Relaxed structures from a DFT study of cyclo[CCCHCHCH] adsorbed on Al/Rh-terminated RhAl(110)

They can include metastable forms and reference structures, such as a clean host or a free molecule. Learned potentials proposed many of the starting structures, and made any amorphous part.

A slab (Al32C5H3Rh32), relaxed in rev-vdW-DF2 with the first 32 atoms held:
72
Lattice="10.3569 0 0 -3.4523 9.7646 0 0 0 25" pbc="T T F"
Rh 0.863 1.221 6
Al 3.452 1.221 6
Rh 6.042 1.221 6
Al 8.631 1.221 6
Al 0 3.662 6
Rh 2.589 3.662 6
Al 5.178 3.662 6
Rh 7.768 3.662 6
Rh -0.863 6.103 6
Al 1.726 6.103 6
Rh 4.315 6.103 6
Al 6.905 6.103 6
Al -1.726 8.544 6
Rh 0.863 8.544 6
Al 3.452 8.544 6
Rh 6.042 8.544 6
Al 0 0 8.114
Rh 2.589 0 8.114
Al 5.178 0 8.114
Rh 7.768 0 8.114
Rh -0.863 2.441 8.114
Al 1.726 2.441 8.114
Rh 4.315 2.441 8.114
Al 6.905 2.441 8.114
Al -1.726 4.882 8.114
Rh 0.863 4.882 8.114
Al 3.452 4.882 8.114
Rh 6.042 4.882 8.114
Rh -2.589 7.324 8.114
Al 0 7.324 8.114
Rh 2.589 7.324 8.114
Al 5.179 7.324 8.114
Rh 0.865 1.22 10.192
Al 3.45 1.22 10.24
Rh 6.034 1.211 10.202
Al 8.628 1.225 10.246
Al -0.006 3.662 10.244
Rh 2.589 3.662 10.189
Al 5.184 3.662 10.244
Rh 7.768 3.662 10.19
Rh -0.856 6.113 10.202
Al 1.729 6.103 10.24
Rh 4.314 6.103 10.192
Al 6.907 6.098 10.246
Al -1.726 8.547 10.239
Rh 0.863 8.544 10.211
Al 3.452 8.541 10.239
Rh 6.042 8.544 10.189
Rh 4.314 2.454 12.244
Rh 0.864 4.87 12.244
Rh 7.757 7.327 12.246
Rh 4.326 9.762 12.246
Rh 2.543 0.027 12.251
Rh 9.484 2.449 12.258
Rh 6.052 4.875 12.258
Rh 2.635 7.296 12.25
Al 10.342 0.018 12.424
Al 1.709 2.444 12.424
Al 6.907 2.442 12.439
Al 3.469 4.879 12.424
Al 8.629 4.881 12.439
Al 5.194 7.306 12.424
Al 5.195 0.043 12.47
Al -0.016 7.28 12.47
C 1.516 8.156 13.827
C 0.21 8.933 13.827
C 1.848 7.96 15.201
C -0.121 9.128 15.201
H 2.732 7.429 15.548
H -1.005 9.66 15.549
C 0.864 8.544 16.009
H 0.864 8.544 17.098

A slab (Al32C5H3Rh32), relaxed in rev-vdW-DF2 with the first 32 atoms held:
72
Lattice="10.3569 0 0 -3.4523 9.7646 0 0 0 25" pbc="T T F"
Rh 0.863 1.221 6
Al 3.452 1.221 6
Rh 6.042 1.221 6
Al 8.631 1.221 6
Al 0 3.662 6
Rh 2.589 3.662 6
Al 5.178 3.662 6
Rh 7.768 3.662 6
Rh -0.863 6.103 6
Al 1.726 6.103 6
Rh 4.315 6.103 6
Al 6.905 6.103 6
Al -1.726 8.544 6
Rh 0.863 8.544 6
Al 3.452 8.544 6
Rh 6.042 8.544 6
Al 0 0 8.114
Rh 2.589 0 8.114
Al 5.178 0 8.114
Rh 7.768 0 8.114
Rh -0.863 2.441 8.114
Al 1.726 2.441 8.114
Rh 4.315 2.441 8.114
Al 6.905 2.441 8.114
Al -1.726 4.882 8.114
Rh 0.863 4.882 8.114
Al 3.452 4.882 8.114
Rh 6.042 4.882 8.114
Rh -2.589 7.324 8.114
Al 0 7.324 8.114
Rh 2.589 7.324 8.114
Al 5.179 7.324 8.114
Rh 0.876 1.219 10.205
Al 3.452 1.218 10.223
Rh 6.025 1.223 10.209
Al 8.63 1.221 10.231
Rh 2.607 3.649 10.211
Al 0.001 3.66 10.248
Al 5.191 3.677 10.234
Rh 7.758 3.67 10.184
Rh -0.87 6.103 10.184
Al 1.726 6.103 10.235
Rh 4.322 6.104 10.184
Al 6.904 6.103 10.247
Al -1.739 8.529 10.23
Al 3.451 8.548 10.249
Rh 6.052 8.537 10.183
Rh 0.847 8.556 10.212
Rh 7.793 0.008 12.239
Rh 9.472 2.434 12.24
Rh 0.858 4.898 12.243
Rh 2.595 7.31 12.244
Rh 2.618 0.017 12.269
Rh 4.279 2.428 12.268
Rh 6.037 4.88 12.256
Rh -2.583 7.328 12.254
Al 0.009 0.013 12.434
Al 6.899 2.43 12.428
Al -1.723 4.873 12.416
Al 3.437 4.878 12.425
Al 0.016 7.333 12.425
Al 5.177 7.335 12.416
Al 1.619 2.498 12.561
Al 1.838 9.706 12.585
C 4.228 1.182 13.947
C 2.765 1.301 13.92
C 4.625 1.161 15.312
C 2.331 1.377 15.277
H 1.301 1.51 15.609
H 5.645 1.043 15.678
C 3.465 1.281 16.105
H 3.449 1.301 17.195

A slab (Al32C5H3Rh32), relaxed in rev-vdW-DF2 with the first 32 atoms held:
72
Lattice="10.3569 0 0 -3.4523 9.7646 0 0 0 25" pbc="T T F"
Rh 0.863 1.221 6
Al 3.452 1.221 6
Rh 6.042 1.221 6
Al 8.631 1.221 6
Al 0 3.662 6
Rh 2.589 3.662 6
Al 5.178 3.662 6
Rh 7.768 3.662 6
Rh -0.863 6.103 6
Al 1.726 6.103 6
Rh 4.315 6.103 6
Al 6.905 6.103 6
Al -1.726 8.544 6
Rh 0.863 8.544 6
Al 3.452 8.544 6
Rh 6.042 8.544 6
Al 0 0 8.114
Rh 2.589 0 8.114
Al 5.178 0 8.114
Rh 7.768 0 8.114
Rh -0.863 2.441 8.114
Al 1.726 2.441 8.114
Rh 4.315 2.441 8.114
Al 6.905 2.441 8.114
Al -1.726 4.882 8.114
Rh 0.863 4.882 8.114
Al 3.452 4.882 8.114
Rh 6.042 4.882 8.114
Rh -2.589 7.324 8.114
Al 0 7.324 8.114
Rh 2.589 7.324 8.114
Al 5.179 7.324 8.114
Rh 0.875 1.245 10.146
Rh 6.024 8.523 10.142
Rh 6.056 1.205 10.22
Rh 2.593 3.667 10.177
Al 5.179 3.663 10.249
Rh 7.79 3.654 10.223
Rh -0.887 6.108 10.225
Rh 4.312 6.097 10.177
Rh 0.852 8.563 10.22
Al 3.46 1.214 10.269
Al 8.607 1.239 10.257
Al -0.006 3.67 10.275
Al 1.721 6.107 10.253
Al 6.914 6.101 10.273
Al -1.703 8.528 10.264
Al 3.443 8.546 10.273
Al 10.318 0.025 12.022
Rh 7.778 0.014 12.347
Al 1.753 2.45 12.34
Rh 4.31 2.45 12.263
Rh 0.872 4.882 12.265
Rh 6.034 4.886 12.265
Rh 2.595 7.314 12.265
Al 5.176 7.294 12.343
Rh 9.48 2.429 12.362
Al 6.871 2.464 12.413
Al 3.45 4.884 12.449
Rh -2.562 7.361 12.362
Rh -0.869 9.726 12.353
Al -1.727 4.902 12.493
Al 0.029 7.305 12.48
Al 1.716 9.759 12.492
C 1.017 0.183 13.826
C 7.085 8.808 13.832
C 0.208 1.358 14.283
C 5.716 9.242 14.273
C 9.241 0.886 14.575
H 0.629 2.224 14.8
H 5.018 8.592 14.807
H 8.513 1.423 15.18
